Relaxed structures from a DFT study of the midpoint of the slip by 1/6[11-2] on (111) in a random fcc Al0.917Li0.083 alloy

They can include metastable forms and reference structures, such as a clean host or a free molecule. Learned potentials proposed many of the starting structures, and made any amorphous part.

The alloy (Al66Li6), relaxed in r2SCAN with the slip held at 50% of its length:
72
Lattice="8.481 -4.8965 0 0 9.793 0 -0.7068 0.408 13.94" pbc="T T T"
Al 2.121 -1.221 1.305
Li 4.933 -1.227 1.272
Al 7.748 -1.208 1.29
Al 0.713 1.236 1.307
Al 3.555 1.213 1.306
Al 6.367 1.239 1.308
Al 2.121 3.657 1.295
Al 4.944 3.669 1.296
Al 7.775 3.677 1.3
Al 0.718 6.119 1.296
Al 3.537 6.104 1.309
Al 6.347 6.115 1.281
Li 4.949 -2.851 3.592
Al 7.759 -2.848 3.599
Al 0.716 -0.402 3.612
Al 3.546 -0.405 3.611
Al 6.341 -0.409 3.605
Al 7.775 2.041 3.611
Al 2.131 2.05 3.624
Al 4.948 2.055 3.622
Al 0.699 4.491 3.613
Al 3.537 4.489 3.625
Al 6.363 4.502 3.615
Al 2.134 6.938 3.606
Al 7.784 -4.481 5.925
Al 3.544 -2.039 5.906
Al 6.349 -2.037 5.906
Al 2.132 0.419 5.918
Al 4.942 0.432 5.939
Al 7.758 0.41 5.921
Al 0.712 2.852 5.916
Li 3.54 2.863 5.934
Al 6.358 2.862 5.928
Al 2.122 5.295 5.927
Al 4.942 5.315 5.907
Al 0.713 7.755 5.921
Al 6.363 -3.668 8.229
Al 2.126 -1.22 8.231
Al 4.949 -1.212 8.23
Al 7.758 -1.217 8.222
Al 0.719 1.23 8.243
Al 3.534 1.237 8.235
Li 6.355 1.236 8.227
Al 2.123 3.661 8.232
Al 4.948 3.665 8.222
Al 7.781 3.668 8.23
Al 0.694 6.115 8.231
Al 3.536 6.118 8.227
Al 4.945 -2.855 10.54
Al 7.782 -2.856 10.538
Al 0.708 -0.401 10.539
Al 3.538 -0.399 10.545
Al 6.357 -0.401 10.537
Al 4.946 2.024 10.546
Al 7.764 2.03 10.528
Al 0.712 4.471 10.533
Al 3.526 4.475 10.535
Al 6.359 4.484 10.534
Al 2.119 6.934 10.542
Li 2.126 2.025 10.557
Al 6.344 -2.025 12.846
Al 7.772 0.407 12.843
Al 0.709 2.846 12.849
Al 3.541 2.843 12.847
Al 4.949 5.293 12.836
Al 0.691 7.744 12.84
Al 3.528 7.725 12.845
Al 7.782 -4.483 12.856
Al 2.134 0.387 12.859
Li 4.949 0.407 12.867
Al 6.358 2.857 12.854
Al 2.118 5.289 12.855

The alloy (Al66Li6), relaxed in r2SCAN with the slip held at 50% of its length:
72
Lattice="8.481 -4.8965 0 0 9.793 0 0 -0.8161 13.9404" pbc="T T T"
Al 7.071 -4.074 1.225
Al 2.831 -1.634 1.191
Li 5.655 -1.637 1.219
Al 8.478 -1.64 1.199
Al 1.42 0.806 1.221
Al 4.244 0.818 1.203
Al 7.058 0.819 1.214
Al 2.836 3.255 1.215
Al 5.647 3.287 1.214
Al 8.475 3.252 1.21
Al 1.408 5.702 1.211
Al 4.238 5.731 1.22
Al 4.24 -1.639 3.584
Al 7.069 -1.64 3.581
Al 0.004 0.828 3.608
Al 2.841 0.833 3.607
Al 5.653 0.804 3.607
Al 8.474 0.827 3.598
Al 1.418 3.279 3.596
Al 4.246 3.267 3.606
Al 7.06 3.266 3.601
Al 2.823 5.726 3.602
Li 5.657 5.717 3.585
Al 1.413 8.175 3.587
Al 7.057 -3.263 5.893
Al 2.837 -0.805 5.902
Al 5.651 -0.801 5.928
Al 8.468 -0.808 5.908
Al 1.425 1.636 5.909
Li 4.249 1.633 5.915
Al 7.057 1.636 5.921
Al 2.836 4.078 5.912
Al 5.65 4.086 5.901
Al 1.413 6.533 5.908
Al 4.25 6.53 5.893
Al 0.003 8.984 5.911
Al 5.657 -2.435 8.212
Al 8.468 -2.441 8.212
Al 1.421 0.005 8.227
Al 4.239 0.012 8.216
Li 7.064 0.012 8.215
Al 2.831 2.442 8.224
Al 5.654 2.44 8.215
Al 1.407 4.897 8.216
Al 4.245 4.893 8.214
Al 7.067 4.897 8.217
Al 0.002 7.336 8.223
Al 2.834 7.347 8.213
Al 4.242 -1.626 10.526
Al 7.062 -1.629 10.523
Al 0.003 0.816 10.533
Li 2.828 0.804 10.531
Al 5.654 0.802 10.531
Al 8.469 0.808 10.52
Al 4.24 3.249 10.529
Al 1.42 3.254 10.526
Al 7.064 3.257 10.526
Al 2.834 5.711 10.534
Al 5.651 5.71 10.526
Al 1.414 8.166 10.529
Al 7.053 -3.264 12.837
Al 2.842 -0.823 12.834
Li 5.648 -0.819 12.834
Al 8.464 -0.825 12.843
Al 1.421 1.622 12.834
Al 4.245 1.614 12.826
Al 7.061 1.618 12.842
Al 2.835 4.071 12.842
Al 5.651 4.076 12.833
Al 8.472 4.078 12.847
Al 1.408 6.523 12.83
Al 4.255 6.523 12.839

The alloy (Al66Li6), relaxed in r2SCAN with the slip held at 50% of its length:
72
Lattice="8.481 -4.8965 0 0 9.793 0 0.7068 0.408 13.9326" pbc="T T T"
Li 5.657 -1.635 1.205
Al 8.455 -1.632 1.201
Al 1.416 0.816 1.205
Al 4.253 0.812 1.201
Al 7.058 0.815 1.203
Al 2.829 3.264 1.202
Al 5.649 3.259 1.196
Al 8.476 3.266 1.204
Al 1.414 5.713 1.193
Al 4.252 5.714 1.205
Al 7.049 5.715 1.205
Al 2.853 8.164 1.193
Al 8.479 -3.272 3.517
Al 4.244 -0.814 3.493
Al 7.054 -0.805 3.521
Al 2.853 1.648 3.518
Al 5.661 1.646 3.535
Al 8.48 1.635 3.499
Al 1.4 4.081 3.505
Al 4.238 4.091 3.518
Al 7.065 4.083 3.525
Al 2.825 6.531 3.503
Li 5.656 6.534 3.515
Al 1.423 8.983 3.514
Al 4.948 -2.036 5.884
Al 7.754 -2.044 5.882
Al 0.727 0.411 5.911
Al 3.546 0.414 5.883
Al 6.353 0.426 5.921
Al 2.118 2.867 5.889
Li 4.955 2.865 5.901
Al 7.774 2.855 5.904
Al 0.698 5.31 5.894
Al 3.539 5.305 5.899
Al 6.364 5.311 5.891
Al 2.12 7.755 5.896
Al 7.772 -3.666 8.202
Al 3.536 -1.224 8.202
Al 6.36 -1.216 8.199
Al 2.129 1.234 8.214
Al 4.943 1.235 8.208
Li 7.772 1.233 8.196
Al 0.697 3.685 8.205
Al 3.541 3.663 8.206
Al 6.362 3.663 8.197
Al 2.114 6.121 8.205
Al 4.948 6.114 8.201
Al 0.713 8.563 8.21
Al 6.357 -2.86 10.506
Al 2.12 -0.398 10.513
Al 4.945 -0.404 10.515
Al 7.768 -0.402 10.509
Al 0.708 2.041 10.521
Li 3.532 2.03 10.528
Al 6.362 2.022 10.515
Al 2.128 4.48 10.511
Al 4.946 4.47 10.51
Al 7.77 4.479 10.505
Al 0.705 6.929 10.505
Al 3.539 6.935 10.515
Al 4.958 -2.042 12.829
Al 7.761 -2.041 12.817
Al 0.692 0.406 12.825
Al 3.542 0.402 12.821
Li 6.357 0.401 12.819
Al 4.952 2.834 12.811
Al 7.772 2.838 12.823
Al 2.123 2.852 12.822
Al 0.7 5.296 12.824
Al 3.544 5.297 12.825
Al 6.356 5.294 12.816
Al 2.118 7.753 12.817

The alloy (Al66Li6), relaxed in r2SCAN with the slip held at 50% of its length:
72
Lattice="8.481 -4.8965 0 0 9.793 0 -0.7068 0.408 13.9443" pbc="T T T"
Al 2.846 -1.628 1.177
Li 5.652 -1.633 1.177
Al 1.418 0.819 1.188
Al 4.25 0.812 1.187
Al 7.052 0.807 1.186
Al -0.018 3.262 1.181
Al 2.836 3.264 1.187
Al 5.649 3.265 1.18
Al 1.412 5.712 1.184
Al 4.251 5.717 1.184
Al 7.058 5.716 1.183
Al -0.007 8.159 1.188
Li 5.656 -3.258 3.489
Al 1.416 -0.812 3.491
Al 4.25 -0.809 3.495
Al 7.054 -0.814 3.492
Al -0.012 1.639 3.491
Al 2.845 1.64 3.509
Al 5.653 1.646 3.508
Al 1.415 4.077 3.5
Al 4.247 4.084 3.51
Al 7.06 4.09 3.507
Al -0.008 6.527 3.493
Al 2.843 6.538 3.488
Al 4.242 -2.439 5.796
Al 7.064 -2.446 5.789
Al 0.004 0.006 5.816
Al 2.827 0.008 5.805
Al 5.658 0.01 5.82
Al 1.419 2.441 5.808
Li 4.25 2.449 5.828
Al 7.067 2.459 5.817
Al -0.01 4.899 5.806
Al 2.829 4.892 5.815
Al 5.647 4.92 5.795
Al 1.418 7.344 5.805
Al 6.37 -3.676 8.191
Al 2.122 -1.215 8.2
Al 4.953 -1.226 8.187
Al 7.756 -1.219 8.181
Al 0.708 1.231 8.211
Al 3.531 1.229 8.191
Li 6.354 1.237 8.184
Al 2.119 3.667 8.192
Al 4.948 3.666 8.183
Al 7.784 3.667 8.204
Al 0.705 6.127 8.189
Al 3.537 6.127 8.19
Al 4.952 -2.86 10.497
Al 7.778 -2.858 10.511
Al 0.707 -0.4 10.511
Al 3.54 -0.399 10.504
Al 6.358 -0.406 10.5
Li 2.115 2.036 10.509
Al 4.942 2.019 10.512
Al 7.764 2.03 10.497
Al 0.707 4.487 10.501
Al 3.529 4.47 10.497
Al 6.358 4.473 10.494
Al 2.13 6.938 10.512
Al 3.547 -2.045 12.816
Al 6.351 -2.04 12.815
Al 2.128 0.409 12.813
Li 4.943 0.396 12.816
Al 7.759 0.402 12.819
Al 3.536 2.832 12.803
Al 6.356 2.836 12.815
Al 0.712 2.855 12.811
Al 2.129 5.296 12.815
Al 4.945 5.289 12.803
Al 7.765 5.306 12.817
Al 0.704 7.754 12.814

The alloy (Al66Li6), relaxed in r2SCAN with the slip held at 50% of its length:
72
Lattice="8.481 -4.8965 0 0 9.793 0 0 -0.8161 13.9385" pbc="T T T"
Al 7.059 -4.078 1.169
Al 2.853 -1.631 1.169
Li 5.656 -1.63 1.175
Al 8.457 -1.633 1.17
Al 1.415 0.819 1.182
Al 4.252 0.811 1.176
Al 7.051 0.814 1.178
Al 2.829 3.263 1.173
Al 5.649 3.263 1.169
Al 8.475 3.263 1.172
Al 1.412 5.712 1.168
Al 4.252 5.711 1.176
Li 5.659 -3.261 3.478
Al 8.469 -3.257 3.484
Al 1.42 -0.817 3.482
Al 4.256 -0.817 3.488
Al 7.054 -0.813 3.485
Al 2.845 1.636 3.496
Al 8.473 1.635 3.479
Al 5.65 1.651 3.502
Al 1.408 4.081 3.488
Al 4.243 4.085 3.494
Al 7.061 4.094 3.485
Al 2.842 6.534 3.478
Al 4.249 -2.45 5.785
Al 7.055 -2.447 5.787
Al 0.009 0.007 5.794
Al 2.843 0.008 5.789
Al 5.649 0.017 5.826
Al 8.462 0.007 5.803
Al 1.424 2.447 5.798
Li 4.246 2.456 5.812
Al 7.065 2.453 5.8
Al 2.826 4.894 5.793
Al 5.651 4.908 5.773
Al 1.418 7.346 5.8
Al 7.064 -4.074 8.096
Al 2.835 -1.628 8.118
Al 5.648 -1.63 8.112
Al 8.467 -1.619 8.1
Al 1.41 0.818 8.119
Al 4.245 0.821 8.113
Li 7.063 0.832 8.116
Al 2.83 3.239 8.108
Al 5.663 3.281 8.076
Al 1.416 5.707 8.112
Al 4.236 5.709 8.1
Al 0.008 8.156 8.095
Al 8.468 -4.072 10.491
Al 4.232 -1.642 10.513
Al 7.062 -1.608 10.484
Li 2.825 0.804 10.491
Al 5.645 0.805 10.495
Al 1.42 3.247 10.486
Al 7.067 3.249 10.467
Al 4.247 3.254 10.482
Al 0.005 5.706 10.485
Al 2.841 5.704 10.499
Al 5.656 5.712 10.475
Al 1.411 8.165 10.495
Al 7.058 -3.269 12.8
Al 2.834 -0.818 12.803
Li 5.647 -0.825 12.795
Al 8.463 -0.823 12.803
Al 1.42 1.627 12.792
Al 4.246 1.615 12.782
Al 7.059 1.615 12.804
Al 2.84 4.074 12.798
Al 5.655 4.071 12.785
Al 8.473 4.076 12.797
Al 1.411 6.528 12.8
Al 4.25 6.523 12.809

The alloy (Al66Li6), relaxed in r2SCAN with the slip held at 50% of its length:
72
Lattice="8.481 -4.8965 0 0 9.793 0 0.7068 0.408 13.9405" pbc="T T T"
Li 5.654 -1.636 1.149
Al 8.458 -1.629 1.152
Al 1.419 0.822 1.177
Al 4.252 0.808 1.152
Al 7.05 0.812 1.164
Al 2.826 3.261 1.159
Al 5.655 3.263 1.155
Al 8.478 3.266 1.161
Al 1.407 5.716 1.166
Al 4.247 5.709 1.172
Al 7.062 5.718 1.158
Al 2.853 8.161 1.153
Al 8.467 -3.255 3.467
Al 4.257 -0.813 3.468
Al 7.052 -0.814 3.466
Al 2.843 1.636 3.48
Al 8.47 1.636 3.469
Al 5.652 1.65 3.489
Al 1.406 4.079 3.475
Al 4.246 4.083 3.485
Al 7.066 4.096 3.475
Al 2.84 6.534 3.469
Li 5.658 6.533 3.472
Al 1.422 8.973 3.467
Al 7.059 -2.445 5.772
Al 2.842 0.011 5.776
Al 5.652 0.024 5.807
Al 8.467 0.004 5.784
Al 1.419 2.439 5.782
Li 4.246 2.456 5.794
Al 7.063 2.455 5.791
Al 2.823 4.889 5.788
Al 5.649 4.909 5.769
Al 8.487 4.897 5.784
Al 1.419 7.344 5.784
Al 4.253 7.35 5.773
Al 5.661 -1.621 8.096
Al 8.474 -1.626 8.087
Al 1.425 0.819 8.101
Al 4.236 0.83 8.107
Li 7.061 0.824 8.09
Al 2.826 3.258 8.095
Al 5.652 3.26 8.084
Al 8.483 3.251 8.092
Al 1.401 5.715 8.096
Al 4.245 5.716 8.087
Al 7.069 5.713 8.087
Al 2.833 8.164 8.091
Al 8.489 -3.273 10.402
Al 4.255 -0.807 10.415
Al 7.078 -0.831 10.394
Li 2.818 1.63 10.412
Al 5.651 1.623 10.406
Al 8.465 1.619 10.4
Al 1.422 4.073 10.396
Al 4.231 4.089 10.407
Al 7.06 4.068 10.388
Al 2.821 6.532 10.41
Al 5.656 6.52 10.398
Al 1.416 8.975 10.407
Al 4.964 -2.062 12.789
Al 7.761 -2.051 12.788
Al 0.707 0.411 12.788
Al 3.539 0.405 12.788
Li 6.365 0.395 12.783
Al 4.929 2.828 12.769
Al 7.773 2.847 12.783
Al 2.111 2.857 12.78
Al 0.703 5.312 12.79
Al 3.537 5.306 12.799
Al 6.356 5.282 12.774
Al 2.131 7.76 12.798

The alloy (Al66Li6), relaxed in r2SCAN with the slip held at 50% of its length:
72
Lattice="8.481 -4.8965 0 0 9.793 0 -0.7068 0.408 13.9404" pbc="T T T"
Al 6.345 -3.655 1.294
Li 2.125 -1.227 1.289
Al 4.932 -1.212 1.288
Al 7.778 -1.236 1.293
Al 0.704 1.222 1.304
Al 3.533 1.22 1.317
Al 6.373 1.224 1.296
Al 2.126 3.662 1.286
Al 4.96 3.671 1.298
Al 7.777 3.682 1.293
Al 0.715 6.119 1.308
Al 3.526 6.121 1.282
Al 4.953 -2.856 3.615
Al 7.787 -2.869 3.622
Li 0.712 -0.405 3.614
Al 3.531 -0.424 3.609
Al 6.365 -0.42 3.606
Al 2.119 2.023 3.614
Al 4.955 2.042 3.618
Al 7.791 2.05 3.605
Al 0.712 4.477 3.613
Al 3.54 4.495 3.601
Al 6.377 4.487 3.606
Al 2.127 6.949 3.611
Al 7.787 -4.495 5.917
Al 3.537 -2.039 5.921
Al 6.375 -2.047 5.919
Al 2.114 0.41 5.922
Al 4.945 0.402 5.914
Al 7.78 0.397 5.922
Li 0.717 2.85 5.917
Al 3.529 2.859 5.919
Al 6.374 2.863 5.928
Al 2.118 5.302 5.915
Al 4.956 5.304 5.922
Al 0.707 7.759 5.925
Al 6.367 -3.677 8.233
Al 4.948 -1.23 8.234
Al 7.778 -1.23 8.224
Al 0.697 1.232 8.232
Al 3.528 1.219 8.235
Al 6.363 1.23 8.231
Al 2.112 3.669 8.221
Al 4.954 3.667 8.225
Li 7.766 3.682 8.233
Al 0.707 6.136 8.236
Al 3.533 6.121 8.231
Al 2.107 8.572 8.236
Al 4.944 -2.85 10.546
Li 7.769 -2.863 10.533
Al 0.695 -0.398 10.52
Al 6.359 -0.417 10.536
Al 2.105 2.037 10.546
Al 4.944 2.043 10.54
Al 7.774 2.055 10.54
Al 0.698 4.48 10.539
Al 3.526 4.49 10.537
Al 6.363 4.499 10.527
Al 3.528 -0.416 10.555
Al 2.125 6.947 10.555
Al 7.785 -4.494 12.841
Al 6.356 -2.044 12.842
Al 4.938 0.418 12.845
Al 0.686 2.852 12.841
Al 2.108 5.307 12.84
Al 4.949 5.311 12.847
Al 2.126 0.405 12.864
Al 7.759 0.412 12.852
Al 3.522 2.864 12.86
Al 6.354 2.868 12.85
Al 0.712 7.748 12.867
Li 3.528 7.753 12.863

The alloy (Al66Li6), relaxed in r2SCAN with the slip held at 50% of its length:
72
Lattice="8.481 -4.8965 0 0 9.793 0 0 -0.8161 13.94" pbc="T T T"
Al 7.072 -4.079 1.211
Li 2.837 -1.621 1.236
Al 5.667 -1.644 1.199
Al 1.412 0.792 1.202
Al 4.237 0.817 1.203
Al 7.063 0.806 1.212
Al 0.013 3.256 1.212
Al 2.814 3.265 1.201
Al 5.649 3.266 1.208
Al 8.465 3.266 1.2
Al 1.413 5.744 1.218
Al 4.253 5.722 1.227
Al 4.267 -1.641 3.603
Al 7.082 -1.638 3.593
Al 0.008 0.803 3.601
Al 2.838 0.794 3.588
Al 5.669 0.825 3.608
Al 1.421 3.257 3.599
Al 4.232 3.26 3.591
Al 7.069 3.267 3.594
Al 0.002 5.714 3.604
Al 2.823 5.735 3.602
Al 5.663 5.706 3.612
Li 1.413 8.159 3.581
Al 7.083 -3.264 5.912
Al 2.817 -0.815 5.903
Al 5.657 -0.817 5.905
Li 1.424 1.619 5.89
Al 4.234 1.635 5.909
Al 7.082 1.636 5.92
Al 0.013 4.067 5.914
Al 2.823 4.074 5.91
Al 5.659 4.08 5.914
Al 1.41 6.536 5.91
Al 4.24 6.531 5.907
Al 0.015 8.97 5.902
Al 5.655 -2.452 8.22
Al 1.402 0.006 8.213
Al 4.234 -0.003 8.216
Al 7.079 0.008 8.217
Al 0.008 2.44 8.216
Al 2.816 2.441 8.205
Al 5.655 2.44 8.218
Li 8.474 2.459 8.221
Al 1.415 4.914 8.226
Al 4.236 4.897 8.218
Al 7.073 4.892 8.226
Al 2.816 7.35 8.218
Li 8.472 -4.082 10.514
Al 4.234 -1.64 10.542
Al 7.075 -1.638 10.521
Al 2.812 0.812 10.529
Al 5.649 0.811 10.526
Al 1.414 3.257 10.531
Al 4.229 3.259 10.523
Al 7.064 3.269 10.519
Al 0.007 5.728 10.526
Al 2.83 5.724 10.542
Al 5.647 5.722 10.541
Al 1.395 8.177 10.509
Al 7.066 -3.267 12.823
Al 2.818 -0.826 12.836
Al 5.646 -0.827 12.841
Al 1.399 1.628 12.824
Al 4.231 1.627 12.836
Al 7.067 1.632 12.836
Al 0.002 4.088 12.835
Al 2.827 4.098 12.849
Al 5.642 4.085 12.833
Al 8.467 4.087 12.826
Al 1.425 6.546 12.843
Li 4.234 6.53 12.856

The alloy (Al66Li6), relaxed in r2SCAN with the slip held at 50% of its length:
72
Lattice="8.481 -4.8965 0 0 9.793 0 0.7068 0.408 13.9405" pbc="T T T"
Al 5.654 -1.639 1.185
Al 8.484 -1.633 1.199
Al 1.415 0.803 1.205
Al 4.228 0.794 1.204
Al 7.067 0.823 1.191
Al 2.819 3.263 1.181
Al 5.654 3.267 1.196
Al 8.493 3.278 1.193
Al 1.423 5.734 1.205
Al 4.239 5.72 1.2
Al 7.068 5.711 1.202
Li 2.83 8.159 1.209
Al 8.514 -3.262 3.529
Al 4.251 -0.842 3.509
Al 7.064 -0.818 3.499
Al 2.827 1.626 3.51
Al 5.643 1.627 3.5
Al 8.477 1.639 3.507
Al 1.418 4.089 3.518
Al 4.238 4.082 3.51
Al 7.077 4.077 3.515
Al 2.843 6.535 3.51
Al 5.676 6.522 3.524
Li 1.423 8.966 3.515
Al 4.953 -2.046 5.9
Al 7.772 -2.028 5.891
Al 0.717 0.406 5.892
Al 3.519 0.399 5.883
Al 6.361 0.415 5.888
Li 2.126 2.863 5.886
Al 4.947 2.853 5.89
Al 7.794 2.863 5.898
Al 0.709 5.294 5.902
Al 3.537 5.294 5.896
Al 6.375 5.305 5.91
Al 2.128 7.737 5.904
Al 7.779 -3.673 8.214
Al 3.52 -1.225 8.202
Al 6.355 -1.226 8.21
Al 2.11 1.235 8.191
Al 4.941 1.22 8.207
Al 7.778 1.236 8.202
Al 0.713 3.67 8.202
Al 3.526 3.664 8.197
Al 6.371 3.664 8.205
Al 2.118 6.13 8.211
Al 4.946 6.119 8.211
Li 0.703 8.578 8.208
Al 6.352 -2.845 10.529
Al 2.1 -0.394 10.49
Al 4.937 -0.416 10.525
Al 7.783 -0.408 10.51
Li 0.697 2.039 10.504
Al 3.517 2.032 10.522
Al 6.359 2.036 10.514
Al 2.125 4.479 10.516
Al 4.944 4.484 10.514
Al 7.771 4.496 10.507
Al 3.535 6.946 10.526
Al 0.71 6.951 10.514
Li 4.942 -2.041 12.826
Al 7.769 -2.043 12.812
Al 0.692 0.419 12.808
Al 3.523 0.396 12.83
Al 6.35 0.399 12.829
Al 2.109 2.844 12.818
Al 4.946 2.847 12.831
Al 7.776 2.868 12.829
Al 0.711 5.311 12.823
Al 3.532 5.321 12.83
Al 6.348 5.313 12.823
Al 2.126 7.768 12.832

The alloy (Al66Li6), relaxed in r2SCAN with the slip held at 50% of its length:
72
Lattice="8.481 -4.8965 0 0 9.793 0 -0.7068 0.408 13.9385" pbc="T T T"
Al 7.071 -4.077 1.19
Al 5.649 -1.643 1.183
Al 1.412 0.804 1.183
Al 4.226 0.794 1.19
Al 7.069 0.818 1.191
Al 0 3.262 1.186
Al 2.823 3.264 1.177
Al 5.658 3.269 1.187
Al 1.426 5.732 1.189
Al 4.243 5.721 1.19
Al 0.01 8.175 1.181
Li 2.825 8.16 1.184
Li 1.424 -0.815 3.503
Al 4.24 -0.827 3.489
Al 7.067 -0.83 3.499
Al 0.013 1.619 3.515
Al 2.826 1.625 3.495
Al 5.656 1.634 3.498
Al 1.415 4.072 3.505
Al 4.248 4.085 3.5
Al 7.087 4.079 3.494
Al 0.015 6.54 3.494
Al 2.836 6.535 3.497
Al 5.662 6.523 3.512
Al 7.073 -2.46 5.815
Al 0.014 0.002 5.803
Al 2.84 0.002 5.784
Al 5.654 -0.017 5.799
Li 1.425 2.444 5.806
Al 7.071 2.441 5.812
Al 4.238 2.452 5.802
Al 0.012 4.882 5.811
Al 2.827 4.912 5.806
Al 5.667 4.889 5.831
Al 4.24 7.343 5.823
Al 1.396 7.361 5.813
Al 2.121 -1.218 8.185
Al 4.952 -1.222 8.197
Al 7.795 -1.239 8.189
Al 0.7 1.222 8.185
Al 3.526 1.22 8.179
Al 6.364 1.219 8.186
Al 2.12 3.676 8.178
Al 4.947 3.663 8.202
Li 7.763 3.684 8.182
Al 0.702 6.14 8.197
Al 3.53 6.127 8.201
Al 6.342 6.121 8.222
Li 7.765 -2.857 10.486
Al 4.939 -2.848 10.524
Al 0.695 -0.395 10.472
Al 3.531 -0.416 10.512
Al 6.364 -0.408 10.504
Al 2.106 2.03 10.508
Al 4.944 2.037 10.498
Al 7.778 2.061 10.495
Al 0.703 4.478 10.499
Al 3.523 4.485 10.503
Al 6.358 4.493 10.498
Al 2.125 6.948 10.51
Al 7.76 -4.476 12.795
Al 6.356 -2.041 12.803
Al 2.113 0.394 12.81
Al 4.935 0.398 12.819
Al 7.776 0.413 12.809
Al 0.695 2.843 12.802
Al 3.531 2.85 12.815
Al 6.362 2.865 12.819
Al 2.12 5.319 12.814
Al 4.938 5.317 12.812
Al 0.711 7.766 12.812
Li 3.528 7.751 12.819

The alloy (Al66Li6), relaxed in r2SCAN with the slip held at 50% of its length:
72
Lattice="8.481 -4.8965 0 0 9.793 0 0 -0.8161 13.9443" pbc="T T T"
Al 7.07 -4.076 1.174
Li 2.828 -1.631 1.177
Al 5.645 -1.639 1.17
Al 8.477 -1.64 1.168
Al 1.413 0.806 1.167
Al 4.228 0.802 1.178
Al 7.069 0.817 1.171
Al 2.822 3.262 1.166
Al 5.659 3.27 1.166
Al 1.425 5.727 1.173
Al 4.243 5.723 1.171
Al 0.015 8.17 1.168
Al 5.668 -3.27 3.496
Li 1.426 -0.818 3.482
Al 4.238 -0.83 3.483
Al 7.071 -0.828 3.483
Al 0.02 1.618 3.495
Al 2.822 1.626 3.486
Al 5.654 1.635 3.485
Al 1.412 4.075 3.487
Al 4.244 4.089 3.481
Al 7.087 4.075 3.483
Al 0.013 6.538 3.479
Al 2.832 6.537 3.484
Al 4.241 -2.455 5.802
Al 7.086 -2.453 5.802
Al 0.021 -0.006 5.787
Al 2.816 -0.001 5.795
Al 5.648 -0.008 5.786
Li 1.42 2.451 5.79
Al 4.234 2.452 5.788
Al 7.082 2.451 5.802
Al 0.001 4.896 5.797
Al 2.826 4.892 5.787
Al 5.669 4.891 5.805
Al 1.413 7.348 5.798
Al 7.073 -4.085 8.115
Al 2.826 -1.639 8.112
Al 5.647 -1.632 8.108
Al 1.411 0.821 8.107
Al 4.232 0.819 8.098
Al 7.063 0.821 8.109
Al 0.006 3.262 8.106
Al 2.821 3.266 8.088
Al 5.654 3.253 8.094
Li 8.474 3.277 8.115
Al 1.418 5.73 8.118
Al 4.239 5.703 8.107
Li 8.476 -4.088 10.471
Al 4.232 -1.629 10.503
Al 7.071 -1.637 10.484
Al 2.82 0.821 10.493
Al 5.653 0.812 10.494
Al 1.417 3.256 10.49
Al 4.233 3.264 10.482
Al 7.059 3.27 10.481
Al 0.003 5.722 10.493
Al 2.827 5.716 10.51
Al 5.637 5.731 10.503
Al 1.402 8.162 10.479
Al 7.062 -3.268 12.789
Al 2.816 -0.82 12.803
Al 5.638 -0.826 12.81
Al 1.398 1.621 12.79
Al 4.236 1.632 12.807
Al 7.073 1.638 12.805
Al 0.003 4.077 12.799
Al 2.828 4.094 12.808
Al 5.649 4.092 12.792
Al 8.469 4.089 12.79
Al 1.419 6.541 12.806
Li 4.234 6.53 12.81

The alloy (Al66Li6), relaxed in r2SCAN with the slip held at 50% of its length:
72
Lattice="8.481 -4.8965 0 0 9.793 0 0.7068 0.408 13.9326" pbc="T T T"
Al 5.647 -1.641 1.159
Al 8.481 -1.634 1.162
Al 1.411 0.803 1.163
Al 4.225 0.795 1.171
Al 7.067 0.816 1.171
Al 2.826 3.262 1.159
Al 5.655 3.27 1.16
Al 8.487 3.272 1.161
Al 1.426 5.736 1.163
Al 4.247 5.73 1.159
Al 7.075 5.714 1.168
Li 2.828 8.157 1.159
Al 8.498 -3.279 3.485
Al 4.237 -0.826 3.467
Al 7.069 -0.829 3.472
Al 2.829 1.622 3.475
Al 5.655 1.634 3.479
Al 8.492 1.634 3.472
Al 1.416 4.075 3.474
Al 4.25 4.092 3.471
Al 7.084 4.073 3.473
Al 2.834 6.539 3.479
Al 5.666 6.527 3.48
Li 1.421 8.977 3.477
Al 7.084 -2.456 5.786
Al 2.825 0.004 5.782
Al 5.653 -0.006 5.781
Al 8.484 -0.011 5.785
Li 1.423 2.444 5.769
Al 7.075 2.446 5.792
Al 4.232 2.453 5.784
Al 2.826 4.895 5.776
Al 5.664 4.895 5.791
Al 8.496 4.886 5.782
Al 4.245 7.346 5.79
Al 1.412 7.353 5.788
Al 5.66 -1.636 8.096
Al 8.486 -1.644 8.09
Al 1.406 0.825 8.089
Al 4.239 0.814 8.095
Al 7.071 0.822 8.091
Al 2.814 3.262 8.083
Al 5.655 3.256 8.086
Li 8.475 3.271 8.101
Al 1.407 5.728 8.092
Al 4.236 5.718 8.095
Al 7.075 5.707 8.099
Al 2.82 8.166 8.098
Li 8.469 -3.267 10.396
Al 4.236 -0.815 10.413
Al 7.064 -0.821 10.398
Al 2.816 1.625 10.413
Al 5.652 1.633 10.401
Al 8.481 1.642 10.402
Al 1.406 4.088 10.407
Al 4.228 4.064 10.385
Al 7.069 4.08 10.393
Al 2.841 6.544 10.414
Al 5.647 6.529 10.406
Al 1.401 8.992 10.375
Li 4.941 -2.04 12.781
Al 7.767 -2.033 12.778
Al 0.691 0.409 12.761
Al 3.53 0.406 12.804
Al 6.36 0.411 12.793
Al 2.094 2.842 12.779
Al 4.938 2.851 12.783
Al 7.772 2.858 12.798
Al 0.713 5.316 12.792
Al 3.542 5.302 12.78
Al 6.36 5.308 12.772
Al 2.118 7.77 12.775
